Relaxed crystal structures

C4H2P2OCl4 (P-421m), relaxed in r2SCAN+D4:
{"group": "P-42_1m", "cell": {"a": 9.054, "c": 6.157}, "sites": [["C", "4e", 0.0553, 0.5553, 0.256], ["C", "4e", 0.0853, 0.5853, 0.0426], ["H", "4e", 0.1064, 0.6064, 0.3948], ["P", "4e", 0.2169, 0.7169, 0.9414], ["O", "2c", 0, 0.5, 0.9103], ["Cl", "8f", 0.082, 0.8295, 0.7259]]}

(C2H6O)2(Cl2) (C2/m), relaxed in r2SCAN+D4:
{"group": "C2/m", "cell": {"a": 10.937, "b": 8.416, "c": 4.401, "beta": 95.85}, "sites": [["Cl", "4i", 0.0854, 0, 0.1212], ["O", "4i", 0.3185, 0, 0.3668], ["C", "8j", 0.3633, 0.1384, 0.23], ["H", "8j", 0.3293, 0.2416, 0.3439], ["H", "8j", 0.4638, 0.1398, 0.2572], ["H", "8j", 0.3317, 0.1422, 0.9863]]}

(C2H6O)(Cl2) (Cm), relaxed in r2SCAN+D4:
{"group": "Cm", "cell": {"a": 7.405, "b": 8.866, "c": 4.04, "beta": 90.33}, "sites": [["O", "2a", 0, 0, 0], ["C", "4b", 0.9672, 0.1338, 0.8125], ["H", "4b", 1.0018, 0.2287, 0.9706], ["H", "4b", 0.0497, 0.1351, 0.5896], ["H", "4b", 0.8242, 0.1392, 0.7448], ["Cl", "2a", 0.3045, 0, 0.1586], ["Cl", "2a", 0.5734, 0, 0.3056]]}

(CH4O)(Cl2) (P21), relaxed in r2SCAN+D4:
{"group": "P2_1", "cell": {"a": 6.491, "b": 4.396, "c": 8.745, "beta": 110.07}, "sites": [["O", "2a", 0.1105, 0, 0.0216], ["H", "2a", 0.0295, 0.1969, 0.0033], ["C", "2a", 0.3007, 0.0226, 0.1653], ["H", "2a", 0.3456, 0.7948, 0.2142], ["H", "2a", 0.4372, 0.1212, 0.1366], ["H", "2a", 0.2648, 0.1631, 0.2559], ["Cl", "2a", 0.1895, -0.0059, 0.7652], ["Cl", "2a", 0.2559, -0.0154, 0.5541]]}

Cl2·H2O (P21), relaxed in r2SCAN+D4:
{"group": "P2_1", "cell": {"a": 3.945, "b": 4.163, "c": 10.646, "beta": 101.4}, "sites": [["O", "2a", 0.1975, 0, -0.0084], ["H", "2a", -0.0497, 0.3074, 0.0062], ["H", "2a", 0.3909, -0.0276, 0.0623], ["Cl", "2a", 0.2984, 0.1629, 0.7624], ["Cl", "2a", 0.3967, 0.3577, 0.5998]]}

(CH4O)(Cl2) (P21), relaxed in r2SCAN:
{"group": "P2_1", "cell": {"a": 6.781, "b": 4.459, "c": 8.846, "beta": 110.25}, "sites": [["O", "2a", 0.1077, 0, 0.021], ["H", "2a", 0.0249, 0.1888, -0.0007], ["C", "2a", 0.2939, 0.0472, 0.1582], ["H", "2a", 0.3708, 0.8314, 0.1943], ["H", "2a", 0.4012, 0.1978, 0.1277], ["H", "2a", 0.2532, 0.1417, 0.2574], ["Cl", "2a", 0.1872, -0.0303, 0.7681], ["Cl", "2a", 0.2557, -0.057, 0.5618]]}

CH2Cl2·H2O (P21), relaxed in r2SCAN+D4:
{"group": "P2_1", "cell": {"a": 6.51, "b": 4.192, "c": 8.267, "beta": 87.96}, "sites": [["O", "2a", 0.1282, 0, 0.0114], ["H", "2a", 0.0345, 0.1856, 0.0102], ["H", "2a", 0.178, -0.0125, 0.1198], ["C", "2a", 0.3449, 0.4649, 0.7354], ["H", "2a", 0.3119, 0.4256, 0.8632], ["H", "2a", 0.3619, 0.7142, 0.7035], ["Cl", "2a", 0.1399, 0.3043, 0.6264], ["Cl", "2a", 0.5821, 0.2695, 0.6838]]}

(CH4O)(Cl2) (P21), relaxed in r2SCAN+D4:
{"group": "P2_1", "cell": {"a": 5.972, "b": 5.455, "c": 6.979, "beta": 106.89}, "sites": [["O", "2a", 0.1302, 0, 0.0548], ["H", "2a", -0.0045, 0.3836, -0.0012], ["C", "2a", 0.206, -0.0173, 0.2626], ["H", "2a", 0.1563, 0.8108, 0.3176], ["H", "2a", 0.3932, 0.0147, 0.3153], ["Cl", "2a", 0.0753, 0.2244, 0.3745], ["H", "2a", 0.352, -0.0152, 0.9262], ["Cl", "2a", 0.5104, -0.0138, 0.8298]]}

(CH3OF)(HCl) (P21), relaxed in r2SCAN+D4:
{"group": "P2_1", "cell": {"a": 7.165, "b": 3.889, "c": 6.51, "beta": 86.61}, "sites": [["O", "2a", 0.1324, 0, 0.0762], ["H", "2a", -0.0545, 0.298, -0.1004], ["C", "2a", 0.1745, 0.1532, 0.259], ["H", "2a", 0.1765, 0.9713, 0.3855], ["H", "2a", 0.3043, 0.2965, 0.2346], ["F", "2a", 0.0345, 0.3965, 0.3144], ["H", "2a", 0.2879, 0.109, 0.8605], ["Cl", "2a", 0.3887, 0.294, 0.7281]]}
